Relaxed structures: P-3m1 HfS2(0001) on Fm-3m KBr(100)

9 cells of HfS2(0001) on 5 of KBr(100), with [1-100] along [001]; the film is strained by +4.1% and +0.2% in the plane and −1.3% along its normal. The learned potential PET-MAD placed the film on the substrate, for up to three pairs of terminations. DFT then relaxed up to 6 Å on each side of the interface, with the rest of the substrate held and the rest of the film rigid, and the same atoms of each slab alone.

The interface (30 Br, 36 Hf, 30 K and 72 S atoms), relaxed in r2SCAN+rVV10:
168
Lattice="4.6282 4.6282 0 -13.8845 9.2563 0 0 0 53.76" pbc="T T F"
K -2.313 2.314 6.991
K 2.315 2.314 6.991
Br -4.628 4.626 6.974
Br 0 4.626 6.974
Br 4.628 4.626 6.974
K -6.941 6.942 6.991
K -2.313 6.942 6.991
Br -9.256 9.254 6.974
Br -4.628 9.254 6.974
K -6.941 11.57 6.991
K -4.617 4.636 10.245
K 0.012 4.636 10.245
K -13.873 9.264 10.245
K -9.245 9.264 10.245
K -4.617 9.264 10.245
Br -2.319 2.313 10.255
Br 2.309 2.313 10.255
Br -6.947 6.941 10.255
Br -2.319 6.941 10.255
Br -6.947 11.569 10.255
Br 0 0 13.525
K -2.314 2.314 13.525
K 2.314 2.314 13.525
Br -4.628 4.628 13.525
Br 0 4.628 13.525
K -6.942 6.942 13.525
K -2.314 6.942 13.525
Br -9.256 9.256 13.525
Br -4.628 9.256 13.525
K -6.942 11.57 13.525
K 0 0 16.798
Br -2.314 2.314 16.798
Br 2.314 2.314 16.798
K -4.628 4.628 16.798
K 0 4.628 16.798
Br -6.942 6.942 16.798
Br -2.314 6.942 16.798
K -9.256 9.256 16.798
K -4.628 9.256 16.798
Br -6.942 11.57 16.798
Br 0.006 0.011 20.074
K -2.313 2.32 20.069
K 2.32 2.324 20.072
Br -4.624 4.637 20.077
Br 0.001 4.634 20.079
K -6.938 6.951 20.071
K -2.309 6.952 20.071
Br -9.255 9.262 20.08
Br -4.624 9.266 20.077
K -6.941 11.576 20.069
K 0.007 0.018 23.337
Br -2.319 2.318 23.321
Br 2.332 2.343 23.327
K -4.624 4.642 23.345
K 0.002 4.641 23.348
Br -6.932 6.96 23.325
Br -2.311 6.96 23.323
K -9.254 9.269 23.35
K -4.625 9.271 23.344
Br -6.952 11.574 23.321
S -1.491 3.787 26.549
S 2.101 4.798 26.548
S -0.472 7.387 26.546
S -10.234 7.904 26.55
S -6.637 8.921 26.545
S -9.224 11.497 26.546
S 1.062 1.202 26.561
S -7.673 5.311 26.557
S -4.085 6.351 26.555
Hf -3.033 2.246 27.942
Hf -2.006 5.847 27.949
Hf -7.148 10.989 27.939
Hf 0.565 3.275 27.962
Hf 4.162 4.3 27.968
Hf -5.607 4.815 27.966
Hf -8.175 7.389 27.952
Hf -4.579 8.416 27.967
Hf -10.748 9.96 27.96
S -0.974 1.745 29.36
S 2.629 2.767 29.368
S -3.53 4.313 29.354
S 0.066 5.352 29.353
S -6.116 6.884 29.366
S -2.51 7.906 29.364
S -12.277 8.421 29.358
S -8.671 9.463 29.353
S -5.084 10.493 29.355
S 1.116 1.252 32.376
S -1.455 3.823 32.376
S 2.144 4.851 32.376
S -7.626 5.366 32.376
S -4.026 6.394 32.376
S -0.427 7.422 32.376
S -10.197 7.937 32.376
S -6.598 8.965 32.376
S -9.169 11.536 32.376
Hf -2.987 2.293 33.775
Hf 0.613 3.321 33.775
Hf 4.212 4.35 33.775
Hf -5.558 4.864 33.775
Hf -1.959 5.892 33.775
Hf -8.13 7.435 33.775
Hf -4.53 8.464 33.775
Hf -10.701 10.006 33.775
Hf -7.101 11.035 33.775
S -0.923 1.788 35.175
S 2.677 2.817 35.175
S -3.494 4.36 35.175
S 0.106 5.388 35.175
S -6.065 6.931 35.175
S -2.465 7.959 35.175
S -12.236 8.473 35.175
S -8.636 9.502 35.175
S -5.037 10.53 35.175
S 1.116 1.252 38.184
S -1.455 3.823 38.184
S 2.144 4.851 38.184
S -7.626 5.366 38.184
S -4.026 6.394 38.184
S -0.427 7.422 38.184
S -10.197 7.937 38.184
S -6.598 8.965 38.184
S -9.169 11.536 38.184
Hf -2.987 2.293 39.583
Hf 0.613 3.321 39.583
Hf 4.212 4.35 39.583
Hf -5.558 4.864 39.583
Hf -1.959 5.892 39.583
Hf -8.13 7.435 39.583
Hf -4.53 8.464 39.583
Hf -10.701 10.006 39.583
Hf -7.101 11.035 39.583
S -0.923 1.788 40.983
S 2.677 2.817 40.983
S -3.494 4.36 40.983
S 0.106 5.388 40.983
S -6.065 6.931 40.983
S -2.465 7.959 40.983
S -12.236 8.473 40.983
S -8.636 9.502 40.983
S -5.037 10.53 40.983
S 1.151 1.288 43.998
S -1.42 3.859 43.998
S 2.18 4.888 43.998
S -7.591 5.402 43.998
S -3.991 6.43 43.998
S -0.391 7.459 43.998
S -10.162 7.973 43.998
S -6.562 9.001 43.998
S -9.133 11.573 43.998
Hf -2.952 2.325 45.396
Hf 0.648 3.353 45.396
Hf 4.247 4.382 45.396
Hf -5.523 4.896 45.396
Hf -1.924 5.925 45.396
Hf -8.094 7.467 45.396
Hf -4.495 8.496 45.396
Hf -10.666 10.039 45.396
Hf -7.066 11.067 45.396
S -0.88 1.83 46.793
S 2.719 2.858 46.793
S -3.452 4.401 46.793
S 0.148 5.429 46.793
S -6.023 6.972 46.793
S -2.423 8.001 46.793
S -12.194 8.515 46.793
S -8.594 9.543 46.793
S -4.994 10.572 46.793

The strained slab of P-3m1 HfS2(0001) alone (36 Hf and 72 S atoms), relaxed in r2SCAN+rVV10:
108
Lattice="4.6282 4.6282 0 -13.8845 9.2563 0 0 0 33.6" pbc="T T F"
S 1.073 1.212 6.696
S -1.498 3.785 6.694
S 2.101 4.812 6.696
S -7.668 5.328 6.695
S -4.069 6.355 6.692
S -0.469 7.383 6.693
S -10.241 7.897 6.695
S -6.64 8.927 6.694
S -9.212 11.497 6.695
Hf -3.026 2.251 8.092
Hf 0.572 3.279 8.094
Hf 4.175 4.307 8.094
Hf -5.598 4.822 8.093
Hf -1.999 5.851 8.094
Hf -8.171 7.394 8.093
Hf -4.57 8.421 8.092
Hf -10.74 9.965 8.096
Hf -7.14 10.992 8.095
S -0.959 1.751 9.492
S 2.638 2.781 9.492
S -3.53 4.324 9.491
S 0.069 5.353 9.49
S -6.103 6.896 9.489
S -2.503 7.924 9.491
S -12.272 8.437 9.493
S -8.673 9.467 9.492
S -5.073 10.495 9.491
S 1.117 1.267 12.491
S -1.454 3.838 12.491
S 2.145 4.867 12.491
S -7.625 5.381 12.491
S -4.025 6.409 12.491
S -0.426 7.438 12.491
S -10.196 7.952 12.491
S -6.597 8.98 12.491
S -9.168 11.552 12.491
Hf -2.986 2.308 13.89
Hf 0.614 3.336 13.89
Hf 4.213 4.365 13.89
Hf -5.557 4.879 13.89
Hf -1.958 5.907 13.89
Hf -8.129 7.45 13.89
Hf -4.529 8.479 13.89
Hf -10.7 10.022 13.89
Hf -7.1 11.05 13.89
S -0.922 1.804 15.29
S 2.678 2.832 15.29
S -3.493 4.375 15.29
S 0.107 5.403 15.29
S -6.064 6.946 15.29
S -2.464 7.975 15.29
S -12.235 8.489 15.29
S -8.635 9.517 15.29
S -5.036 10.546 15.29
S 1.117 1.267 18.299
S -1.454 3.838 18.299
S 2.145 4.867 18.299
S -7.625 5.381 18.299
S -4.025 6.409 18.299
S -0.426 7.438 18.299
S -10.196 7.952 18.299
S -6.597 8.98 18.299
S -9.168 11.552 18.299
Hf -2.986 2.308 19.698
Hf 0.614 3.336 19.698
Hf 4.213 4.365 19.698
Hf -5.557 4.879 19.698
Hf -1.958 5.907 19.698
Hf -8.129 7.45 19.698
Hf -4.529 8.479 19.698
Hf -10.7 10.022 19.698
Hf -7.1 11.05 19.698
S -0.922 1.804 21.098
S 2.678 2.832 21.098
S -3.493 4.375 21.098
S 0.107 5.403 21.098
S -6.064 6.946 21.098
S -2.464 7.975 21.098
S -12.235 8.489 21.098
S -8.635 9.517 21.098
S -5.036 10.546 21.098
S 1.153 1.303 24.113
S -1.419 3.874 24.113
S 2.181 4.903 24.113
S -7.59 5.417 24.113
S -3.99 6.446 24.113
S -0.39 7.474 24.113
S -10.161 7.988 24.113
S -6.561 9.017 24.113
S -9.132 11.588 24.113
Hf -2.951 2.34 25.511
Hf 0.649 3.369 25.511
Hf 4.248 4.397 25.511
Hf -5.522 4.912 25.511
Hf -1.923 5.94 25.511
Hf -8.093 7.483 25.511
Hf -4.494 8.511 25.511
Hf -10.665 10.054 25.511
Hf -7.065 11.082 25.511
S -0.879 1.845 26.907
S 2.72 2.874 26.907
S -3.451 4.416 26.907
S 0.149 5.445 26.907
S -6.022 6.988 26.907
S -2.422 8.016 26.907
S -12.193 8.53 26.907
S -8.593 9.559 26.907
S -4.993 10.587 26.907
